Relaxed structures from a DFT study of Zr(NMe2)4 adsorbed on TiN(111), with a full layer of O in the places of the next N

They can include metastable forms and reference structures, such as a clean host or a free molecule. Learned potentials proposed many of the starting structures, and made any amorphous part.

A slab (C8H24N61O38Ti76Zr), relaxed in r2SCAN+rVV10 with the first 76 atoms held:
208
Lattice="13.0203 0 0 -6.5102 11.2759 0 0 0 33" pbc="T T F"
O 1.713 0.198 5
O 6.853 0.791 5
O 11.992 1.385 5
O 4.112 1.978 5
O 9.251 2.572 5
O 1.371 3.165 5
O 6.51 3.759 5
O -1.371 4.352 5
O 3.769 4.946 5
O 8.909 5.539 5
O 1.028 6.133 5
O 6.168 6.726 5
O -1.713 7.319 5
O 3.426 7.913 5
O -4.454 8.506 5
O 0.685 9.1 5
O 5.825 9.693 5
O -2.056 10.287 5
O 3.084 10.88 5
Ti 3.426 0.396 5.95
Ti 8.566 0.989 5.95
Ti 0.685 1.583 5.95
Ti 5.825 2.176 5.95
Ti 10.964 2.769 5.95
Ti 3.084 3.363 5.95
Ti 8.223 3.957 5.95
Ti 0.343 4.55 5.95
Ti 5.482 5.143 5.95
Ti -2.398 5.737 5.95
Ti 2.741 6.33 5.95
Ti 7.881 6.924 5.95
Ti 0 7.517 5.95
Ti 5.14 8.111 5.95
Ti -2.741 8.704 5.95
Ti 2.398 9.298 5.95
Ti -5.482 9.891 5.95
Ti -0.343 10.485 5.95
Ti 4.797 11.078 5.95
N 0 0 7.17
N 5.14 0.594 7.17
N 10.279 1.187 7.17
N 2.398 1.78 7.17
N 7.538 2.374 7.17
N -0.343 2.967 7.17
N 4.797 3.561 7.17
N 9.937 4.154 7.17
N 2.056 4.748 7.17
N 7.195 5.341 7.17
N -0.685 5.935 7.17
N 4.454 6.528 7.17
N -3.426 7.122 7.17
N 1.713 7.715 7.17
N 6.853 8.309 7.17
N -1.028 8.902 7.17
N 4.112 9.495 7.17
N -3.769 10.089 7.17
N 1.371 10.682 7.17
Ti 1.713 0.198 8.389
Ti 6.853 0.791 8.389
Ti 11.992 1.385 8.389
Ti 4.112 1.978 8.389
Ti 9.251 2.572 8.389
Ti 1.371 3.165 8.389
Ti 6.51 3.759 8.389
Ti -1.371 4.352 8.389
Ti 3.769 4.946 8.389
Ti 8.909 5.539 8.389
Ti 1.028 6.133 8.389
Ti 6.168 6.726 8.389
Ti -1.713 7.319 8.389
Ti 3.426 7.913 8.389
Ti -4.454 8.506 8.389
Ti 0.685 9.1 8.389
Ti 5.825 9.693 8.389
Ti -2.056 10.287 8.389
Ti 3.084 10.88 8.389
N 3.426 0.398 9.608
N 8.572 0.985 9.612
N 0.683 1.577 9.608
N 5.837 2.166 9.603
N 10.969 2.765 9.61
N 3.078 3.365 9.615
N 8.218 3.959 9.611
N 0.357 4.569 9.601
N 5.472 5.148 9.613
N -2.412 5.729 9.604
N 2.743 6.33 9.61
N 7.892 6.913 9.597
N 0.013 7.517 9.613
N 5.131 8.111 9.617
N -2.738 8.708 9.612
N 2.409 9.293 9.613
N -5.491 9.892 9.611
N -0.356 10.48 9.598
N 4.802 11.09 9.599
Ti 5.14 0.586 10.816
Ti 2.385 1.777 10.834
Ti 7.555 2.368 10.828
Ti -0.312 3.009 10.788
Ti 4.813 3.533 10.775
Ti 9.936 4.129 10.819
Ti 7.173 5.346 10.822
Ti -0.715 5.937 10.796
Ti -3.424 7.125 10.817
Ti 6.861 8.271 10.794
Ti -1.011 8.889 10.825
Ti 4.142 9.563 10.849
Ti -3.792 10.094 10.808
Ti 1.346 10.655 10.787
Ti 10.3 1.158 10.871
Ti 2.072 4.789 10.875
Ti 4.415 6.537 10.874
Ti 1.759 7.699 10.871
Ti 6.473 11.273 10.87
N 12.019 1.438 12.017
N 1.366 3.166 12.039
N -1.375 4.362 12.044
N 3.787 4.921 12.048
N 6.183 6.728 12.042
N 3.441 7.938 12.035
N 0.68 9.111 12.043
N 5.835 9.672 12.032
N 3.063 10.872 12.033
N 1.721 0.197 12.053
N 6.853 0.777 12.051
N 4.123 1.971 12.052
N 9.248 2.578 12.054
N 6.51 3.742 12.054
N 8.905 5.532 12.06
N 1.004 6.129 12.052
N -1.719 7.311 12.057
N -4.459 8.498 12.052
N -2.063 10.281 12.059
Ti 5.162 8.105 13.148
Ti 2.389 9.314 13.147
Ti 8.577 0.962 13.205
Ti 0.661 1.6 13.23
Ti 10.994 2.747 13.213
Ti 3.095 3.356 13.221
Ti 0.331 4.532 13.245
Ti 5.468 5.122 13.213
Ti 0.006 7.486 13.215
Ti -5.504 9.882 13.205
Ti 3.39 0.39 13.338
Ti 5.813 2.198 13.33
Ti 8.249 3.941 13.336
Ti -2.371 5.736 13.328
Ti 7.859 6.93 13.335
Ti -2.724 8.716 13.305
Ti -0.306 10.483 13.327
O 5.141 0.587 14.227
O 2.402 1.766 14.216
O 7.533 2.372 14.224
O -0.353 2.954 14.229
O 4.796 3.558 14.242
O 9.937 4.162 14.228
O 7.207 5.339 14.224
O -0.681 5.932 14.245
O -3.434 7.121 14.231
O 6.847 8.313 14.235
O -1.026 8.911 14.228
O -3.769 10.082 14.23
O 1.385 10.68 14.245
O 10.267 1.221 14.349
O 4.549 6.559 14.35
O 0.026 0.006 14.364
O 2.013 4.637 14.358
Ti 2.74 6.307 14.419
O 1.683 7.802 14.359
O 4.028 9.313 14.548
Ti 4.787 11.069 14.732
H 0.774 9.318 16.101
N 2.823 6.436 16.443
H 6.767 8.203 16.366
H 3.326 4.374 16.587
H 4.712 5.479 16.596
H 0.764 6.948 16.551
Zr 3.693 8.615 16.578
N 4.671 10.958 16.692
H 9.244 0.551 16.764
H 1.111 5.231 16.792
C 3.688 5.346 16.94
H 6.719 10.466 16.926
C 1.468 6.247 16.996
H 10.567 1.654 17.179
C 0.833 9.563 17.16
C 10.205 0.624 17.272
H 0.595 10.629 17.269
H -0.218 0.831 17.427
H 6.868 6.76 17.372
C 6.587 7.822 17.373
C 5.95 11.066 17.409
H 0.057 8.988 17.683
N 2.147 9.257 17.705
N 5.196 7.981 17.761
H 3.673 5.331 18.034
H 1.48 6.402 18.081
H 7.254 8.345 18.07
H 10.058 0.401 18.334
H 5.833 10.716 18.442
C 4.952 7.455 19.09
C 2.184 9.486 19.136
H 5.379 6.45 19.192
H 3.883 7.381 19.305
H 1.791 10.483 19.374
H 3.202 9.435 19.527
H 1.566 8.755 19.677
H 5.411 8.09 19.862

A slab (C8H24N61O38Ti76Zr), relaxed in r2SCAN+rVV10 with the first 76 atoms held:
208
Lattice="13.0203 0 0 -6.5102 11.2759 0 0 0 33" pbc="T T F"
O 1.713 0.198 5
O 6.853 0.791 5
O 11.992 1.385 5
O 4.112 1.978 5
O 9.251 2.572 5
O 1.371 3.165 5
O 6.51 3.759 5
O -1.371 4.352 5
O 3.769 4.946 5
O 8.909 5.539 5
O 1.028 6.133 5
O 6.168 6.726 5
O -1.713 7.319 5
O 3.426 7.913 5
O -4.454 8.506 5
O 0.685 9.1 5
O 5.825 9.693 5
O -2.056 10.287 5
O 3.084 10.88 5
Ti 3.426 0.396 5.95
Ti 8.566 0.989 5.95
Ti 0.685 1.583 5.95
Ti 5.825 2.176 5.95
Ti 10.964 2.769 5.95
Ti 3.084 3.363 5.95
Ti 8.223 3.957 5.95
Ti 0.343 4.55 5.95
Ti 5.482 5.143 5.95
Ti -2.398 5.737 5.95
Ti 2.741 6.33 5.95
Ti 7.881 6.924 5.95
Ti 0 7.517 5.95
Ti 5.14 8.111 5.95
Ti -2.741 8.704 5.95
Ti 2.398 9.298 5.95
Ti -5.482 9.891 5.95
Ti -0.343 10.485 5.95
Ti 4.797 11.078 5.95
N 0 0 7.17
N 5.14 0.594 7.17
N 10.279 1.187 7.17
N 2.398 1.78 7.17
N 7.538 2.374 7.17
N -0.343 2.967 7.17
N 4.797 3.561 7.17
N 9.937 4.154 7.17
N 2.056 4.748 7.17
N 7.195 5.341 7.17
N -0.685 5.935 7.17
N 4.454 6.528 7.17
N -3.426 7.122 7.17
N 1.713 7.715 7.17
N 6.853 8.309 7.17
N -1.028 8.902 7.17
N 4.112 9.495 7.17
N -3.769 10.089 7.17
N 1.371 10.682 7.17
Ti 1.713 0.198 8.389
Ti 6.853 0.791 8.389
Ti 11.992 1.385 8.389
Ti 4.112 1.978 8.389
Ti 9.251 2.572 8.389
Ti 1.371 3.165 8.389
Ti 6.51 3.759 8.389
Ti -1.371 4.352 8.389
Ti 3.769 4.946 8.389
Ti 8.909 5.539 8.389
Ti 1.028 6.133 8.389
Ti 6.168 6.726 8.389
Ti -1.713 7.319 8.389
Ti 3.426 7.913 8.389
Ti -4.454 8.506 8.389
Ti 0.685 9.1 8.389
Ti 5.825 9.693 8.389
Ti -2.056 10.287 8.389
Ti 3.084 10.88 8.389
N 3.417 0.399 9.611
N 8.55 0.986 9.598
N 0.685 1.583 9.609
N 5.824 2.177 9.607
N 10.973 2.769 9.612
N 3.079 3.355 9.612
N 8.229 3.954 9.611
N 0.344 4.539 9.609
N 5.479 5.139 9.61
N -2.397 5.734 9.608
N 2.748 6.346 9.598
N 7.88 6.928 9.611
N -0.002 7.51 9.611
N 5.141 8.111 9.606
N -2.73 8.691 9.597
N 2.406 9.3 9.61
N -5.486 9.898 9.612
N -0.348 10.491 9.612
N 4.805 11.084 9.61
Ti 5.11 0.605 10.821
Ti 10.239 1.185 10.784
Ti 7.53 2.372 10.816
Ti 4.782 3.549 10.83
Ti 9.95 4.149 10.83
Ti 2.072 4.785 10.785
Ti 7.197 5.339 10.795
Ti -0.676 5.905 10.818
Ti 4.46 6.535 10.815
Ti -3.419 7.114 10.818
Ti 1.709 7.722 10.813
Ti 6.848 8.323 10.827
Ti -1.02 8.902 10.813
Ti 4.136 9.513 10.819
Ti -3.744 10.053 10.783
Ti 1.368 10.675 10.817
Ti 0.016 0.039 10.872
Ti 2.358 1.772 10.875
Ti -0.316 2.933 10.878
N 1.745 0.155 12.016
N 11.943 1.38 12.018
N 1.39 3.209 12.022
N 3.764 4.953 12.05
N 6.845 0.791 12.059
N 4.117 1.975 12.054
N 9.248 2.561 12.055
N 6.51 3.76 12.057
N -1.371 4.355 12.055
N 8.908 5.535 12.059
N 1.038 6.131 12.052
N 6.169 6.726 12.059
N -1.711 7.314 12.056
N 3.431 7.918 12.058
N -4.441 8.506 12.052
N 0.687 9.101 12.06
N 5.823 9.685 12.052
N -2.06 10.276 12.055
N 3.075 10.887 12.052
Ti 3.396 0.393 13.217
Ti 10.989 2.74 13.218
Ti 3.05 3.353 13.207
Ti 0.364 4.522 13.222
Ti -5.469 9.917 13.204
Ti 4.813 11.107 13.202
Ti 8.607 0.997 13.331
Ti 5.799 2.167 13.328
Ti 8.235 3.958 13.297
Ti 5.484 5.135 13.294
Ti -2.376 5.713 13.321
Ti 2.733 6.292 13.316
Ti 7.878 6.921 13.291
Ti -0.004 7.514 13.278
Ti 5.152 8.137 13.34
Ti -2.764 8.729 13.34
Ti 2.407 9.289 13.301
Ti -0.339 10.49 13.298
O 5.141 0.592 14.231
O 10.286 1.185 14.249
O 7.531 2.368 14.228
O 4.804 3.564 14.22
O 9.935 4.157 14.228
O 2.059 4.739 14.25
O 7.194 5.339 14.231
O -0.682 5.939 14.227
O 4.454 6.532 14.23
O -3.417 7.12 14.228
O 1.717 7.711 14.227
O 6.854 8.303 14.225
O -1.033 8.9 14.229
O 4.109 9.492 14.228
O -3.774 10.091 14.247
O 1.373 10.685 14.229
O 6.499 11.242 14.346
O 2.432 1.785 14.394
O -0.368 3 14.397
Ti 0.681 1.577 14.819
H 0.968 6.336 16.13
H 3.081 3.599 16.361
H -1.121 5.008 16.418
H 11.872 0.067 16.643
H 4.382 2.427 16.559
H -5.443 10.508 16.605
H 11.535 1.799 16.732
N 0.583 1.3 16.827
H 2.459 0.298 16.881
C 12.176 1.004 17.12
C 3.87 3.262 17.052
H 4.575 4.098 17.138
H 2.39 5.91 17.091
C 1.305 6.022 17.12
C 1.417 0.115 17.151
C -0.778 4.83 17.442
N 0.675 4.778 17.515
H -1.22 3.877 17.774
H 1.056 6.822 17.829
H -1.187 5.616 18.09
H 12.015 0.917 18.201
Zr 1.306 2.999 18.189
H -5.149 11.161 18.222
N 3.31 2.88 18.343
H 4.882 1.603 18.929
C 4.313 2.469 19.294
H 5.034 3.277 19.479
N 0.414 2.606 19.979
H 1.78 1.006 20.137
H 3.854 2.205 20.248
H -1.023 4.119 20.173
C 0.938 1.451 20.683
C -0.664 3.239 20.707
H 0.178 0.667 20.812
H 11.508 2.554 20.847
H 1.312 1.72 21.681
H -0.336 3.56 21.705

A slab (C8H24N61O38Ti76Zr), relaxed in r2SCAN+rVV10 with the first 76 atoms held:
208
Lattice="13.0203 0 0 -6.5102 11.2759 0 0 0 33" pbc="T T F"
O 1.713 0.198 5
O 6.853 0.791 5
O 11.992 1.385 5
O 4.112 1.978 5
O 9.251 2.572 5
O 1.371 3.165 5
O 6.51 3.759 5
O -1.371 4.352 5
O 3.769 4.946 5
O 8.909 5.539 5
O 1.028 6.133 5
O 6.168 6.726 5
O -1.713 7.319 5
O 3.426 7.913 5
O -4.454 8.506 5
O 0.685 9.1 5
O 5.825 9.693 5
O -2.056 10.287 5
O 3.084 10.88 5
Ti 3.426 0.396 5.95
Ti 8.566 0.989 5.95
Ti 0.685 1.583 5.95
Ti 5.825 2.176 5.95
Ti 10.964 2.769 5.95
Ti 3.084 3.363 5.95
Ti 8.223 3.957 5.95
Ti 0.343 4.55 5.95
Ti 5.482 5.143 5.95
Ti -2.398 5.737 5.95
Ti 2.741 6.33 5.95
Ti 7.881 6.924 5.95
Ti 0 7.517 5.95
Ti 5.14 8.111 5.95
Ti -2.741 8.704 5.95
Ti 2.398 9.298 5.95
Ti -5.482 9.891 5.95
Ti -0.343 10.485 5.95
Ti 4.797 11.078 5.95
N 0 0 7.17
N 5.14 0.594 7.17
N 10.279 1.187 7.17
N 2.398 1.78 7.17
N 7.538 2.374 7.17
N -0.343 2.967 7.17
N 4.797 3.561 7.17
N 9.937 4.154 7.17
N 2.056 4.748 7.17
N 7.195 5.341 7.17
N -0.685 5.935 7.17
N 4.454 6.528 7.17
N -3.426 7.122 7.17
N 1.713 7.715 7.17
N 6.853 8.309 7.17
N -1.028 8.902 7.17
N 4.112 9.495 7.17
N -3.769 10.089 7.17
N 1.371 10.682 7.17
Ti 1.713 0.198 8.389
Ti 6.853 0.791 8.389
Ti 11.992 1.385 8.389
Ti 4.112 1.978 8.389
Ti 9.251 2.572 8.389
Ti 1.371 3.165 8.389
Ti 6.51 3.759 8.389
Ti -1.371 4.352 8.389
Ti 3.769 4.946 8.389
Ti 8.909 5.539 8.389
Ti 1.028 6.133 8.389
Ti 6.168 6.726 8.389
Ti -1.713 7.319 8.389
Ti 3.426 7.913 8.389
Ti -4.454 8.506 8.389
Ti 0.685 9.1 8.389
Ti 5.825 9.693 8.389
Ti -2.056 10.287 8.389
Ti 3.084 10.88 8.389
N 3.421 0.399 9.611
N 8.574 0.987 9.613
N 0.68 1.571 9.612
N 5.832 2.173 9.612
N 10.966 2.755 9.606
N 3.083 3.358 9.612
N 8.224 3.952 9.607
N 0.351 4.566 9.593
N 5.483 5.147 9.614
N -2.403 5.728 9.604
N 2.744 6.332 9.605
N 7.891 6.911 9.597
N 0.008 7.521 9.607
N 5.135 8.117 9.615
N -2.748 8.71 9.612
N 2.406 9.3 9.614
N -5.493 9.896 9.615
N -0.362 10.479 9.601
N 4.797 11.079 9.609
Ti 5.128 0.59 10.814
Ti 2.372 1.772 10.842
Ti 7.551 2.371 10.837
Ti -0.322 3.002 10.772
Ti 4.799 3.555 10.79
Ti 9.947 4.119 10.809
Ti 2.059 4.758 10.82
Ti 7.21 5.33 10.825
Ti -0.694 5.944 10.796
Ti 4.452 6.541 10.828
Ti -3.416 7.114 10.819
Ti 1.729 7.725 10.834
Ti 6.878 8.27 10.781
Ti -1.034 8.887 10.824
Ti -3.796 10.097 10.816
Ti 1.329 10.679 10.779
Ti 10.304 1.154 10.882
Ti 4.127 9.537 10.87
Ti 6.467 11.274 10.884
N 12.022 1.431 12.019
N 1.372 3.158 12.045
N -1.365 4.348 12.018
N 5.861 9.646 12.011
N 3.023 10.87 12.012
N 1.712 0.203 12.069
N 6.85 0.779 12.059
N 4.115 1.978 12.06
N 9.248 2.575 12.055
N 6.513 3.754 12.067
N 3.772 4.946 12.06
N 8.902 5.527 12.052
N 1.033 6.143 12.054
N 6.182 6.73 12.059
N -1.706 7.327 12.053
N 3.426 7.905 12.062
N -4.463 8.5 12.057
N 0.676 9.107 12.062
N -2.069 10.29 12.06
Ti 8.61 0.958 13.231
Ti 0.632 1.582 13.248
Ti 10.975 2.717 13.193
Ti 0.362 4.53 13.209
Ti -2.413 5.76 13.208
Ti 5.138 8.168 13.229
Ti 2.437 9.333 13.23
Ti -5.534 9.916 13.236
Ti 3.399 0.391 13.348
Ti 5.85 2.182 13.319
Ti 3.088 3.361 13.296
Ti 8.275 3.941 13.322
Ti 5.496 5.14 13.29
Ti -0.004 7.492 13.293
Ti -2.741 8.714 13.299
Ti -0.294 10.481 13.332
Ti 2.76 6.358 13.37
Ti 7.851 6.961 13.35
O 5.135 0.589 14.222
O 2.405 1.79 14.222
O 7.54 2.37 14.222
O 4.8 3.556 14.229
O 2.054 4.751 14.223
O 7.215 5.343 14.23
O 4.459 6.518 14.221
O -3.429 7.117 14.222
O 1.705 7.701 14.225
O 6.848 8.317 14.249
O -1.036 8.903 14.225
O -3.767 10.085 14.225
O -0.395 3.046 14.311
O 10.029 4.158 14.274
O -0.73 5.85 14.286
O 4.105 9.479 14.314
O 1.379 10.68 14.251
O 0.035 0.002 14.387
O 10.246 1.227 14.379
Ti 4.795 11.099 14.963
H 1.239 2.789 16.204
Zr -1.306 4.397 16.161
H 9.242 2.864 16.329
H -1.421 7.318 16.3
H 0.296 7.734 16.411
H 8.019 4.129 16.51
H 0.717 1.213 16.809
N 4.658 10.787 16.787
H 9.205 0.254 16.854
C -0.525 7.204 16.916
H 6.514 9.807 16.852
C 0.74 2.289 17.035
C 8.911 3.683 16.974
N -0.209 5.809 17.148
N 9.965 4.657 17.178
N -0.589 2.825 17.266
C 5.595 9.892 17.437
C 3.366 10.894 17.435
H 5.162 8.889 17.544
H 2.899 9.905 17.535
H 1.808 6.14 17.666
H 8.688 6.225 17.777
H 1.376 2.418 17.924
H 8.597 3.241 17.932
H -0.717 7.724 17.867
C 0.897 5.672 18.068
C 9.567 5.668 18.131
H 1.111 4.623 18.261
H -2.644 6.375 18.304
H 9.976 0.058 18.435
H 5.862 10.263 18.434
C -1.112 2.353 18.531
H 11.945 1.257 18.586
H 10.877 2.675 18.67
H 0.677 6.162 19.029
H 9.297 5.215 19.097
H -0.516 2.738 19.374

A slab (C8H24N61O38Ti76Zr), relaxed in rev-vdW-DF2 with the first 76 atoms held:
208
Lattice="13.0385 0 0 -6.5193 11.2917 0 0 0 33.0462" pbc="T T F"
O 1.715 0.198 5.007
O 6.863 0.792 5.007
O 12.009 1.387 5.007
O 4.118 1.981 5.007
O 9.264 2.576 5.007
O 1.373 3.169 5.007
O 6.519 3.764 5.007
O -1.373 4.358 5.007
O 3.774 4.953 5.007
O 8.921 5.547 5.007
O 1.029 6.142 5.007
O 6.177 6.735 5.007
O -1.715 7.329 5.007
O 3.431 7.924 5.007
O -4.46 8.518 5.007
O 0.686 9.113 5.007
O 5.833 9.707 5.007
O -2.059 10.301 5.007
O 3.088 10.895 5.007
Ti 3.431 0.397 5.958
Ti 8.578 0.99 5.958
Ti 0.686 1.585 5.958
Ti 5.833 2.179 5.958
Ti 10.979 2.773 5.958
Ti 3.088 3.368 5.958
Ti 8.234 3.962 5.958
Ti 0.344 4.556 5.958
Ti 5.49 5.15 5.958
Ti -2.401 5.745 5.958
Ti 2.745 6.339 5.958
Ti 7.892 6.934 5.958
Ti 0 7.527 5.958
Ti 5.147 8.122 5.958
Ti -2.745 8.716 5.958
Ti 2.401 9.311 5.958
Ti -5.49 9.905 5.958
Ti -0.344 10.5 5.958
Ti 4.804 11.094 5.958
N 0 0 7.18
N 5.147 0.595 7.18
N 10.293 1.189 7.18
N 2.401 1.782 7.18
N 7.549 2.377 7.18
N -0.344 2.971 7.18
N 4.804 3.566 7.18
N 9.951 4.16 7.18
N 2.059 4.755 7.18
N 7.205 5.348 7.18
N -0.686 5.943 7.18
N 4.46 6.537 7.18
N -3.431 7.132 7.18
N 1.715 7.726 7.18
N 6.863 8.321 7.18
N -1.029 8.915 7.18
N 4.118 9.508 7.18
N -3.774 10.103 7.18
N 1.373 10.697 7.18
Ti 1.715 0.198 8.401
Ti 6.863 0.792 8.401
Ti 12.009 1.387 8.401
Ti 4.118 1.981 8.401
Ti 9.264 2.576 8.401
Ti 1.373 3.169 8.401
Ti 6.519 3.764 8.401
Ti -1.373 4.358 8.401
Ti 3.774 4.953 8.401
Ti 8.921 5.547 8.401
Ti 1.029 6.142 8.401
Ti 6.177 6.735 8.401
Ti -1.715 7.329 8.401
Ti 3.431 7.924 8.401
Ti -4.46 8.518 8.401
Ti 0.686 9.113 8.401
Ti 5.833 9.707 8.401
Ti -2.059 10.301 8.401
Ti 3.088 10.895 8.401
N 3.431 0.399 9.621
N 8.584 0.986 9.625
N 0.683 1.58 9.622
N 5.844 2.169 9.615
N 10.984 2.768 9.623
N 3.083 3.37 9.627
N 8.229 3.965 9.624
N 0.357 4.575 9.613
N 5.48 5.156 9.625
N -2.416 5.738 9.617
N 2.747 6.339 9.624
N 7.901 6.923 9.611
N 0.013 7.527 9.626
N 5.138 8.123 9.63
N -2.742 8.72 9.625
N 2.412 9.306 9.626
N -5.499 9.906 9.624
N -0.356 10.495 9.611
N 4.809 11.105 9.613
Ti 5.148 0.587 10.833
Ti 2.39 1.781 10.847
Ti 7.564 2.371 10.842
Ti -0.316 3.013 10.805
Ti 4.819 3.539 10.792
Ti 9.949 4.138 10.835
Ti 7.185 5.353 10.837
Ti -0.715 5.944 10.81
Ti -3.431 7.136 10.833
Ti 6.869 8.286 10.81
Ti -1.013 8.902 10.839
Ti -3.794 10.107 10.825
Ti 1.351 10.672 10.805
Ti 10.314 1.161 10.882
Ti 2.074 4.793 10.889
Ti 4.423 6.546 10.888
Ti 1.758 7.71 10.885
Ti 4.146 9.572 10.863
Ti 6.485 11.29 10.883
N 12.033 1.436 12.034
N 1.723 0.198 12.068
N 6.863 0.78 12.065
N 4.127 1.974 12.068
N 9.261 2.581 12.068
N 1.369 3.171 12.054
N 6.52 3.748 12.068
N -1.377 4.368 12.059
N 3.792 4.927 12.059
N 8.918 5.54 12.076
N 1.004 6.137 12.062
N 6.188 6.739 12.057
N -1.722 7.323 12.071
N 3.445 7.948 12.052
N -4.464 8.511 12.066
N 0.683 9.122 12.058
N 5.839 9.688 12.052
N -2.066 10.296 12.075
N 3.073 10.886 12.052
Ti 8.585 0.96 13.223
Ti 0.663 1.607 13.247
Ti 11.014 2.754 13.229
Ti 3.101 3.366 13.239
Ti 5.472 5.127 13.229
Ti 0.007 7.493 13.232
Ti 5.168 8.116 13.172
Ti 2.392 9.325 13.171
Ti -5.513 9.891 13.221
Ti 5.823 2.199 13.344
Ti 0.334 4.547 13.259
Ti -2.378 5.743 13.343
Ti 7.871 6.937 13.344
Ti -2.729 8.729 13.327
Ti -0.312 10.495 13.337
Ti 3.394 0.395 13.355
Ti 8.257 3.949 13.355
O 2.404 1.771 14.244
O 5.148 0.588 14.254
O 7.545 2.374 14.251
O -0.352 2.961 14.255
O 4.802 3.564 14.268
O 9.951 4.165 14.255
O 7.216 5.346 14.251
O -0.681 5.942 14.271
O -3.438 7.132 14.258
O 6.855 8.325 14.26
O -1.028 8.921 14.254
O -3.776 10.097 14.257
O 1.386 10.695 14.267
O 0.027 0.006 14.387
O 10.28 1.223 14.373
O 2.019 4.652 14.393
O 4.559 6.561 14.379
O 1.677 7.808 14.389
Ti 2.747 6.324 14.515
O 4.03 9.32 14.608
Ti 4.795 11.087 14.769
H 0.877 9.445 16.136
H 6.797 8.209 16.365
N 2.847 6.47 16.54
H 3.344 4.396 16.711
H 4.745 5.502 16.665
H 0.781 6.992 16.656
Zr 3.739 8.665 16.662
N 4.705 11.014 16.744
H 9.282 0.607 16.82
H 1.126 5.264 16.908
C 3.721 5.382 17.039
H 6.766 10.517 16.962
C 1.491 6.288 17.105
H 10.623 1.708 17.23
C 0.897 9.65 17.213
C 10.253 0.672 17.328
H -0.175 0.887 17.44
H 6.926 6.777 17.407
C 6.647 7.848 17.392
H 0.661 10.722 17.354
C 5.997 11.13 17.446
H 0.088 9.06 17.685
N 5.266 8.023 17.825
N 2.189 9.309 17.799
H 3.734 5.386 18.142
H 7.345 8.387 18.061
H 1.509 6.447 18.198
H 10.107 0.454 18.4
H 5.892 10.8 18.496
C 5.066 7.532 19.18
C 2.181 9.509 19.239
H 5.491 6.517 19.292
H 3.998 7.471 19.439
H 1.809 10.522 19.485
H 1.512 8.785 19.745
H 3.187 9.415 19.671
H 5.565 8.185 19.922
